Relaxed surfaces of Fe5Ni3 (P4/mmm)

Miller indices refer to the conventional cell with roughly a = 2.5 Å, c = 14.5 Å. A slab's termination, or an adsorbate's site, needn't be the most stable one. Unless it was free, the lattice is the bulk crystal's, which may come from another functional.

A (104) slab with CO added as an adsorbate (CFe40Ni24O, net moment 126.2 μB), relaxed in RPBE with the first 32 atoms held:
66
Lattice="5.0617 0 0 0 17.9064 0 0 0 20.4785" pbc="T T F"
Fe 0 3.054 5.825
Fe 2.531 3.054 5.825
Ni 1.265 0.835 5.87
Ni 3.796 0.835 5.87
Fe 1.265 5.333 5.897
Fe 3.796 5.333 5.897
Ni 0 7.562 5.908
Ni 2.531 7.562 5.908
Fe 1.265 9.786 5.859
Fe 3.796 9.786 5.859
Fe 0 12.067 5.936
Fe 2.531 12.067 5.936
Ni 1.265 14.304 5.913
Ni 3.796 14.304 5.913
Fe 0 16.534 5.854
Fe 2.531 16.534 5.854
Fe 0 1.55 7.899
Fe 2.531 1.55 7.899
Ni 0 6.073 7.941
Ni 2.531 6.073 7.941
Fe 1.265 8.292 7.936
Fe 3.796 8.292 7.936
Fe 0 15.027 7.945
Fe 2.531 15.027 7.945
Ni 1.265 17.232 7.896
Ni 3.796 17.232 7.896
Fe 1.265 3.868 7.979
Fe 3.796 3.868 7.979
Fe 0 10.606 8.011
Fe 2.531 10.606 8.011
Ni 1.265 12.815 7.971
Ni 3.796 12.815 7.971
Fe 0 0.142 9.966
Fe 2.529 0.143 9.966
Fe 3.794 2.456 10.043
Ni 2.531 4.687 10.048
Ni 5.058 4.688 10.049
Fe 1.265 6.875 10.021
Fe 3.796 6.883 9.99
Fe 0 13.628 10.035
Fe 2.531 13.628 10.035
Ni 1.265 15.84 10.01
Ni 3.796 15.842 10.011
Fe 1.263 2.466 10.058
Fe 2.532 9.199 10.084
Fe 5.061 9.199 10.084
Ni 1.265 11.425 10.088
Ni 3.796 11.425 10.087
Fe 1.262 0.966 12.125
Fe 3.793 0.956 12.116
Ni 2.538 3.187 12.073
Ni 5.047 3.189 12.074
Fe 1.26 5.37 12.111
Fe 3.791 5.457 12.085
Ni 1.266 9.912 12.11
Ni 3.798 9.913 12.115
Fe 0 12.121 12.131
Fe 2.531 12.12 12.131
Ni 1.265 14.349 12.07
Ni 3.796 14.35 12.07
Fe 0 16.582 12.051
Fe 2.529 16.582 12.051
Fe 0.011 7.702 12.165
Fe 2.524 7.703 12.167
C 3.75 5.813 13.837
O 3.729 5.993 14.996

A (104) slab with CO added as an adsorbate (CFe40Ni24O, net moment 126.3 μB), relaxed in RPBE with the first 32 atoms held:
66
Lattice="5.0617 0 0 0 17.9064 0 0 0 20.4785" pbc="T T F"
Fe 0 3.054 5.825
Fe 2.531 3.054 5.825
Ni 1.265 0.835 5.87
Ni 3.796 0.835 5.87
Fe 1.265 5.333 5.897
Fe 3.796 5.333 5.897
Ni 0 7.562 5.908
Ni 2.531 7.562 5.908
Fe 1.265 9.786 5.859
Fe 3.796 9.786 5.859
Fe 0 12.067 5.936
Fe 2.531 12.067 5.936
Ni 1.265 14.304 5.913
Ni 3.796 14.304 5.913
Fe 0 16.534 5.854
Fe 2.531 16.534 5.854
Fe 0 1.55 7.899
Fe 2.531 1.55 7.899
Ni 0 6.073 7.941
Ni 2.531 6.073 7.941
Fe 1.265 8.292 7.936
Fe 3.796 8.292 7.936
Fe 0 15.027 7.945
Fe 2.531 15.027 7.945
Ni 1.265 17.232 7.896
Ni 3.796 17.232 7.896
Fe 1.265 3.868 7.979
Fe 3.796 3.868 7.979
Fe 0 10.606 8.011
Fe 2.531 10.606 8.011
Ni 1.265 12.815 7.971
Ni 3.796 12.815 7.971
Fe 0 0.149 9.968
Fe 2.531 0.149 9.968
Fe 1.265 2.462 10.046
Fe 3.796 2.466 10.047
Ni 0.002 4.683 10.037
Ni 2.529 4.683 10.037
Fe 1.265 6.877 10
Fe 3.796 6.896 10.012
Fe 0 13.629 10.035
Fe 2.531 13.629 10.035
Ni 1.265 15.846 10.009
Ni 3.796 15.846 10.01
Fe 0 9.188 10.115
Fe 2.533 9.188 10.115
Ni 1.266 11.413 10.088
Ni 3.796 11.417 10.09
Fe 3.796 5.429 12.042
Fe 1.265 0.97 12.124
Fe 3.796 0.969 12.122
Ni 0.001 3.197 12.07
Ni 2.529 3.197 12.071
Fe 1.265 5.423 12.101
Ni 3.796 9.929 12.125
Ni 1.265 9.96 12.132
Fe 2.534 12.149 12.125
Fe 5.059 12.149 12.125
Ni 1.265 14.365 12.068
Ni 3.796 14.368 12.068
Fe 0.001 16.593 12.05
Fe 2.53 16.593 12.05
Fe 0.016 7.727 12.207
Fe 2.511 7.727 12.204
C 1.26 6.94 13.567
O 1.265 6.812 14.758

A (104) slab with CO added as an adsorbate (CFe40Ni24O, net moment 126.2 μB), relaxed in RPBE with the first 32 atoms held:
66
Lattice="5.0617 0 0 0 17.9064 0 0 0 20.4785" pbc="T T F"
Fe 0 3.054 5.825
Fe 2.531 3.054 5.825
Ni 1.265 0.835 5.87
Ni 3.796 0.835 5.87
Fe 1.265 5.333 5.897
Fe 3.796 5.333 5.897
Ni 0 7.562 5.908
Ni 2.531 7.562 5.908
Fe 1.265 9.786 5.859
Fe 3.796 9.786 5.859
Fe 0 12.067 5.936
Fe 2.531 12.067 5.936
Ni 1.265 14.304 5.913
Ni 3.796 14.304 5.913
Fe 0 16.534 5.854
Fe 2.531 16.534 5.854
Fe 0 1.55 7.899
Fe 2.531 1.55 7.899
Ni 0 6.073 7.941
Ni 2.531 6.073 7.941
Fe 1.265 8.292 7.936
Fe 3.796 8.292 7.936
Fe 0 15.027 7.945
Fe 2.531 15.027 7.945
Ni 1.265 17.232 7.896
Ni 3.796 17.232 7.896
Fe 1.265 3.868 7.979
Fe 3.796 3.868 7.979
Fe 0 10.606 8.011
Fe 2.531 10.606 8.011
Ni 1.265 12.815 7.971
Ni 3.796 12.815 7.971
Fe 0 0.146 9.969
Fe 2.531 0.147 9.967
Fe 1.264 2.46 10.047
Fe 3.795 2.461 10.047
Ni 2.529 4.681 10.042
Ni 5.06 4.68 10.042
Fe 1.262 6.882 10.003
Fe 3.794 6.882 10.002
Fe 0 13.631 10.045
Fe 2.526 13.628 10.03
Ni 1.266 15.835 10.017
Ni 3.795 15.839 10.007
Fe 2.527 9.201 10.078
Fe 5.057 9.201 10.084
Ni 1.268 11.425 10.082
Ni 3.798 11.436 10.098
Fe 2.528 16.611 12.037
Fe 5.056 16.595 12.036
Fe 1.264 0.971 12.127
Fe 3.796 0.975 12.125
Ni 2.529 3.192 12.078
Ni 5.06 3.192 12.078
Fe 1.26 5.413 12.093
Fe 3.792 5.412 12.09
Ni 1.259 9.892 12.103
Ni 3.777 9.916 12.108
Fe 5.054 12.091 12.149
Ni 1.261 14.355 12.125
Ni 3.784 14.353 12.056
Fe 2.519 7.688 12.158
Fe 5.047 7.69 12.166
Fe 2.487 12.121 12.159
C 1.657 13.002 13.597
O 1.437 13.191 14.75

A (104) slab with CO2H added as an adsorbate (CFe40HNi24O2, net moment 126.2 μB), relaxed in RPBE with the first 32 atoms held:
68
Lattice="5.0617 0 0 0 17.9064 0 0 0 20.4785" pbc="T T F"
Fe 0 3.054 5.825
Fe 2.531 3.054 5.825
Ni 1.265 0.835 5.87
Ni 3.796 0.835 5.87
Fe 1.265 5.333 5.897
Fe 3.796 5.333 5.897
Ni 0 7.562 5.908
Ni 2.531 7.562 5.908
Fe 1.265 9.786 5.859
Fe 3.796 9.786 5.859
Fe 0 12.067 5.936
Fe 2.531 12.067 5.936
Ni 1.265 14.304 5.913
Ni 3.796 14.304 5.913
Fe 0 16.534 5.854
Fe 2.531 16.534 5.854
Fe 0 1.55 7.899
Fe 2.531 1.55 7.899
Ni 0 6.073 7.941
Ni 2.531 6.073 7.941
Fe 1.265 8.292 7.936
Fe 3.796 8.292 7.936
Fe 0 15.027 7.945
Fe 2.531 15.027 7.945
Ni 1.265 17.232 7.896
Ni 3.796 17.232 7.896
Fe 1.265 3.868 7.979
Fe 3.796 3.868 7.979
Fe 0 10.606 8.011
Fe 2.531 10.606 8.011
Ni 1.265 12.815 7.971
Ni 3.796 12.815 7.971
Fe 0 0.14 9.964
Fe 2.531 0.138 9.961
Fe 1.268 2.455 10.028
Fe 3.795 2.455 10.028
Fe 1.265 6.872 10.008
Fe 3.799 6.872 10.008
Fe 0 13.63 10.033
Fe 2.531 13.629 10.033
Ni 1.265 15.841 10.012
Ni 3.797 15.841 10.012
Ni 0.001 4.685 10.063
Ni 2.531 4.691 10.078
Fe 0 9.203 10.074
Fe 2.531 9.204 10.079
Ni 1.265 11.428 10.087
Ni 3.797 11.428 10.087
Ni 0.001 3.11 12.029
Fe 1.267 0.925 12.112
Fe 3.795 0.925 12.112
Ni 2.531 3.138 12.059
Fe 2.535 7.744 12.131
Ni 1.259 9.938 12.108
Ni 3.806 9.938 12.108
Fe 0.001 12.136 12.132
Fe 2.532 12.13 12.134
Ni 1.266 14.348 12.071
Ni 3.796 14.348 12.071
Fe 0 16.567 12.058
Fe 2.531 16.566 12.054
Fe 1.26 5.404 12.154
Fe 3.804 5.403 12.152
Fe 0.004 7.755 12.151
C 0.012 6.807 13.815
O 5.059 5.501 13.887
H 0.044 8.365 14.868
O 0.032 7.401 15.032

A (104) slab with CO2H added as an adsorbate (CFe40HNi24O2, net moment 126.4 μB), relaxed in RPBE with the first 32 atoms held:
68
Lattice="5.0617 0 0 0 17.9064 0 0 0 20.4785" pbc="T T F"
Fe 0 3.054 5.825
Fe 2.531 3.054 5.825
Ni 1.265 0.835 5.87
Ni 3.796 0.835 5.87
Fe 1.265 5.333 5.897
Fe 3.796 5.333 5.897
Ni 0 7.562 5.908
Ni 2.531 7.562 5.908
Fe 1.265 9.786 5.859
Fe 3.796 9.786 5.859
Fe 0 12.067 5.936
Fe 2.531 12.067 5.936
Ni 1.265 14.304 5.913
Ni 3.796 14.304 5.913
Fe 0 16.534 5.854
Fe 2.531 16.534 5.854
Fe 0 1.55 7.899
Fe 2.531 1.55 7.899
Ni 0 6.073 7.941
Ni 2.531 6.073 7.941
Fe 1.265 8.292 7.936
Fe 3.796 8.292 7.936
Fe 0 15.027 7.945
Fe 2.531 15.027 7.945
Ni 1.265 17.232 7.896
Ni 3.796 17.232 7.896
Fe 1.265 3.868 7.979
Fe 3.796 3.868 7.979
Fe 0 10.606 8.011
Fe 2.531 10.606 8.011
Ni 1.265 12.815 7.971
Ni 3.796 12.815 7.971
Fe 2.53 0.143 9.967
Fe 5.061 0.145 9.964
Fe 1.266 2.457 10.045
Fe 3.796 2.458 10.046
Ni 0.001 4.677 10.043
Ni 2.531 4.676 10.042
Fe 1.267 6.877 10
Fe 3.796 6.876 9.999
Fe 0.001 13.611 10.034
Fe 2.531 13.613 10.05
Ni 1.265 15.836 10.004
Ni 3.796 15.838 10.004
Fe 0.002 9.199 10.067
Fe 2.535 9.199 10.077
Ni 1.269 11.43 10.105
Ni 3.795 11.435 10.109
Ni 1.251 14.391 12.044
Ni 3.81 14.361 12.044
Fe 2.533 16.595 12.043
Fe 5.06 16.609 12.042
Fe 1.265 0.964 12.124
Fe 3.796 0.967 12.124
Ni 0.001 3.184 12.078
Ni 2.531 3.183 12.078
Fe 1.268 5.403 12.094
Fe 3.796 5.4 12.092
Fe 0.001 7.664 12.15
Ni 1.253 9.867 12.086
Ni 3.811 9.881 12.095
Fe 2.534 7.677 12.159
Fe 0.032 12.128 12.174
Fe 2.546 12.094 12.247
C 0.737 12.175 14.023
O 1.998 12.168 14.23
H 4.107 12.202 14.905
O 5.056 12.2 15.145
